Relaxed crystal structures

Ru36O (P-3m1), no spin, relaxed in r2SCAN:
{"group": "P-3m1", "cell": {"a": 8.168, "c": 8.565}, "sites": [["O", "1a", 0, 0, 0], ["Ru", "6i", 0.1215, 0.243, 0.1321], ["Ru", "6i", 0.444, 0.888, 0.1246], ["Ru", "6i", 0.7756, 0.5512, 0.1276], ["Ru", "6i", 0.1117, 0.2234, 0.624], ["Ru", "6i", 0.4444, 0.8888, 0.6243], ["Ru", "6i", 0.7771, 0.5542, 0.6215]]}

Ta16Ru48Be (P3m1), no spin, relaxed in r2SCAN:
{"group": "P3m1", "cell": {"a": 11.07, "c": 8.919}, "sites": [["Be", "1a", 0, 0, 0.1591], ["Ta", "3d", 0.0877, 0.9123, 0.9853], ["Ta", "1b", "1/3", "2/3", -0.0009], ["Ta", "3d", 0.5837, 0.4163, 0.0022], ["Ta", "3d", 0.8331, 0.1669, -0.0013], ["Ta", "6e", 0.0836, 0.4198, -0.0002], ["Ru", "3d", 0.0831, 0.9169, 0.4955], ["Ru", "1b", "1/3", "2/3", 0.5002], ["Ru", "3d", 0.5834, 0.4166, 0.5026], ["Ru", "3d", 0.8311, 0.1689, 0.5042], ["Ru", "6e", 0.083, 0.4169, 0.4982], ["Ru", "3d", 0.9055, 0.0945, 0.2658], ["Ru", "1c", "2/3", "1/3", 0.2687], ["Ru", "3d", 0.4163, 0.5837, 0.2657], ["Ru", "3d", 0.1672, 0.8328, 0.2625], ["Ru", "6e", 0.9158, 0.5806, 0.2676], ["Ru", "3d", 0.9161, 0.0839, 0.7304], ["Ru", "1c", "2/3", "1/3", 0.7375], ["Ru", "3d", 0.4172, 0.5828, 0.7321], ["Ru", "3d", 0.167, 0.833, 0.7291], ["Ru", "6e", 0.9183, 0.5836, 0.7358]]}

Ru36B (P-3m1), no spin, relaxed in r2SCAN:
{"group": "P-3m1", "cell": {"a": 8.158, "c": 8.577}, "sites": [["B", "1a", 0, 0, 0], ["Ru", "6i", 0.1182, 0.2364, 0.1329], ["Ru", "6i", 0.4438, 0.8876, 0.1246], ["Ru", "6i", 0.7763, 0.5526, 0.1264], ["Ru", "6i", 0.1121, 0.2242, 0.6233], ["Ru", "6i", 0.4445, 0.889, 0.6249], ["Ru", "6i", 0.7764, 0.5528, 0.6206]]}

Ta54B (P4/mmm), no spin, relaxed in r2SCAN:
{"group": "P4/mmm", "cell": {"a": 9.897, "c": 10.054}, "sites": [["B", "1a", 0, 0, 0], ["Ta", "2g", 0, 0, 0.2092], ["Ta", "1b", 0, 0, 0.5], ["Ta", "8s", 0.3335, 0, 0.167], ["Ta", "4m", 0.3369, 0, 0.5], ["Ta", "8r", 0.3343, 0.3343, 0.1652], ["Ta", "4k", 0.3353, 0.3353, 0.5], ["Ta", "4j", 0.1619, 0.1619, 0], ["Ta", "4n", 0.167, 0.5, 0], ["Ta", "1c", 0.5, 0.5, 0], ["Ta", "8r", 0.1733, 0.1733, 0.3389], ["Ta", "8t", 0.1655, 0.5, 0.3319], ["Ta", "2h", 0.5, 0.5, 0.3318]]}

TaRu3 (P-6m2), relaxed in revTPSS:
{"group": "P-6m2", "cell": {"a": 2.741, "c": 8.878}, "sites": [["Ta", "1a", 0, 0, 0], ["Ru", "1b", 0, 0, 0.5], ["Ru", "2h", "1/3", "2/3", 0.265]]}
